Relaxed crystal structures

Rb2LiTc2O8 (C2), relaxed in r2SCAN:
{"group": "C2", "cell": {"a": 8.241, "b": 12.852, "c": 5.492, "beta": 129.35}, "sites": [["Rb", "2a", 0, 0, 0], ["Rb", "2b", 0, 0.2393, 0.5], ["Li", "2a", 0, 0.7154, 0], ["Tc", "2a", 0, 0.4908, 0], ["Tc", "2b", 0, 0.74, 0.5], ["O", "4c", 0.1228, 0.8069, 0.373], ["O", "4c", 0.1202, 0.4148, 0.9], ["O", "4c", 0.1864, 0.5698, 0.3119], ["O", "4c", 0.1952, 0.6713, 0.8447]]}

BaNi2(AsO4)2 (R-3), relaxed in r2SCAN:
{"group": "R-3", "cell": {"a": 4.947, "c": 23.722}, "sites": [["Ba", "3a", 0, 0, 0], ["Ni", "6c", 0, 0, 0.1687], ["As", "6c", 0, 0, 0.4271], ["O", "6c", 0, 0, 0.357], ["O", "18f", 0.0083, 0.3329, 0.116]]}

LiMnCrO4 (Imma), relaxed in r2SCAN:
{"group": "Imma", "cell": {"a": 5.737, "b": 5.807, "c": 8.175}, "sites": [["Li", "4e", 0, 0.25, 0.1183], ["Cr", "4b", 0, 0, 0.5], ["Mn", "4d", 0.25, 0.25, 0.75], ["O", "8h", 0, 0.9696, 0.2581], ["O", "8i", 0.2693, 0.25, 0.981]]}

LiMn2Cr2O8 (Imm2), relaxed in r2SCAN:
{"group": "Imm2", "cell": {"a": 5.69, "b": 5.808, "c": 8.165}, "sites": [["Li", "2a", 0, 0, 0.121], ["Cr", "4d", 0, 0.2506, 0.4946], ["Mn", "4c", 0.2463, 0, 0.7459], ["O", "4d", 0, 0.2805, 0.2553], ["O", "4d", 0, 0.2169, 0.7355], ["O", "4c", 0.2711, 0, 0.9801], ["O", "4c", 0.2158, 0, 0.5166]]}

CoMn2Cr2O8 (Imm2), relaxed in r2SCAN:
{"group": "Imm2", "cell": {"a": 5.745, "b": 5.868, "c": 8.213}, "sites": [["Co", "2a", 0, 0, 0.121], ["Cr", "4d", 0, 0.246, 0.5], ["Mn", "4c", 0.2445, 0, 0.7444], ["O", "4d", 0, 0.277, 0.2563], ["O", "4d", 0, 0.2134, 0.7384], ["O", "4c", 0.2711, 0, 0.9817], ["O", "4c", 0.2263, 0, 0.5201]]}

CuMn2Cr2O8 (Imm2), relaxed in r2SCAN:
{"group": "Imm2", "cell": {"a": 5.671, "b": 5.864, "c": 8.312}, "sites": [["Cu", "2a", 0, 0, 0.121], ["Cr", "4d", 0, 0.245, 0.5061], ["Mn", "4c", 0.2465, 0, 0.7502], ["O", "4d", 0, 0.2776, 0.2657], ["O", "4d", 0, 0.2145, 0.7412], ["O", "4c", 0.271, 0, 0.9836], ["O", "4c", 0.2282, 0, 0.5266]]}

NiMn2Cr2O8 (Imm2), relaxed in r2SCAN:
{"group": "Imm2", "cell": {"a": 5.713, "b": 5.98, "c": 8.077}, "sites": [["Ni", "2a", 0, 0, 0.121], ["Cr", "4d", 0, 0.2459, 0.4907], ["Mn", "4c", 0.2444, 0, 0.735], ["O", "4d", 0, 0.2846, 0.2427], ["O", "4d", 0, 0.2105, 0.7307], ["O", "4c", 0.2707, 0, 0.9759], ["O", "4c", 0.224, 0, 0.5068]]}

KMn2Cr2O8 (Cm), relaxed in r2SCAN:
{"group": "Cm", "cell": {"a": 13.602, "b": 2.902, "c": 9.479, "beta": 132.76}, "sites": [["K", "2a", 0.5, 0, 0], ["Cr", "2a", 0.3547, 0, 0.5251], ["Cr", "2a", 0.8419, 0, 0.191], ["Mn", "2a", 0.6505, 0, 0.4836], ["Mn", "2a", 0.1668, 0, 0.8258], ["O", "2a", 0.1606, 0, 0.3597], ["O", "2a", 0.7921, 0, 0.9396], ["O", "2a", 0.8408, 0, 0.6506], ["O", "2a", 0.2079, 0, 0.0601], ["O", "2a", 0.5465, 0, 0.7295], ["O", "2a", 0.8536, 0, 0.395], ["O", "2a", 0.4632, 0, 0.2788], ["O", "2a", 0.1484, 0, 0.6091]]}

NiMn2Cr2O8 (C2/m), relaxed in r2SCAN:
{"group": "C2/m", "cell": {"a": 9.226, "b": 5.702, "c": 4.84, "beta": 93.78}, "sites": [["Ni", "2c", 0, 0, 0.5], ["Mn", "4g", 0, 0.2492, 0], ["Cr", "4i", 0.281, 0, 0.4619], ["O", "8j", 0.1332, 0.238, 0.3356], ["O", "4i", 0.1066, 0, 0.8531], ["O", "4i", 0.1031, 0.5, 0.8447]]}

MgMn2Cr2O8 (C2/m), relaxed in r2SCAN:
{"group": "C2/m", "cell": {"a": 9.229, "b": 5.685, "c": 4.773, "beta": 91.89}, "sites": [["Mg", "2c", 0, 0, 0.5], ["Mn", "4g", 0, 0.2514, 0], ["Cr", "4i", 0.2786, 0, 0.4801], ["O", "8j", 0.1326, 0.2386, 0.3291], ["O", "4i", 0.1097, 0, 0.8459], ["O", "4i", 0.101, 0.5, 0.8349]]}

CuMn2Cr2O8 (C2/m), relaxed in r2SCAN:
{"group": "C2/m", "cell": {"a": 9.374, "b": 5.687, "c": 4.845, "beta": 95.31}, "sites": [["Cu", "2c", 0, 0, 0.5], ["Mn", "4g", 0, 0.2522, 0], ["Cr", "4i", 0.2811, 0, 0.4534], ["O", "8j", 0.1391, 0.2426, 0.3256], ["O", "4i", 0.1011, 0, 0.8513], ["O", "4i", 0.0968, 0.5, 0.8346]]}

NiMn2Cr2O8 (C2/m), relaxed in r2SCAN:
{"group": "C2/m", "cell": {"a": 9.655, "b": 5.71, "c": 6.9, "beta": 138.12}, "sites": [["Ni", "2a", 0, 0, 0], ["Mn", "4e", 0.25, 0.25, 0], ["Cr", "4i", 0.264, 0, 0.5624], ["O", "8j", 0.051, 0.236, 0.2671], ["O", "4i", 0.2847, 0, 0.2128], ["O", "4i", 0.2719, 0.5, 0.2045]]}

NiMn2Cr2O8 (P-1), relaxed in r2SCAN:
{"group": "P-1", "cell": {"a": 4.975, "b": 5.588, "c": 5.366, "alpha": 106.53, "beta": 62.08, "gamma": 90.13}, "sites": [["Ni", "1a", 0, 0, 0], ["Mn", "2i", 0.5072, 0.2464, 0.9609], ["Cr", "2i", 0.7584, 0.6246, 0.4517], ["O", "2i", 0.24, 0.0754, 0.2301], ["O", "2i", 0.2228, 0.5531, 0.2549], ["O", "2i", 0.6771, 0.3162, 0.2396], ["O", "2i", 0.7069, 0.8074, 0.2355]]}

NiMn2Cr2O8 (P1), relaxed in r2SCAN:
{"group": "P1", "cell": {"a": 4.899, "b": 5.611, "c": 5.361, "alpha": 107.06, "beta": 62.52, "gamma": 90.04}, "sites": [["Mn", "1a", 0, 0, 0], ["Ni", "1a", 0.5149, 0.2395, 0.9437], ["Mn", "1a", 0.4899, 0.746, 0.0418], ["Cr", "1a", 0.7738, 0.6197, 0.4559], ["Cr", "1a", 0.2347, 0.3647, 0.5381], ["O", "1a", 0.2092, 0.0581, 0.2334], ["O", "1a", 0.776, 0.9096, 0.78], ["O", "1a", 0.2239, 0.557, 0.261], ["O", "1a", 0.7828, 0.4531, 0.7344], ["O", "1a", 0.6926, 0.3003, 0.2456], ["O", "1a", 0.3117, 0.686, 0.7655], ["O", "1a", 0.722, 0.8111, 0.2304], ["O", "1a", 0.2456, 0.1727, 0.7643]]}
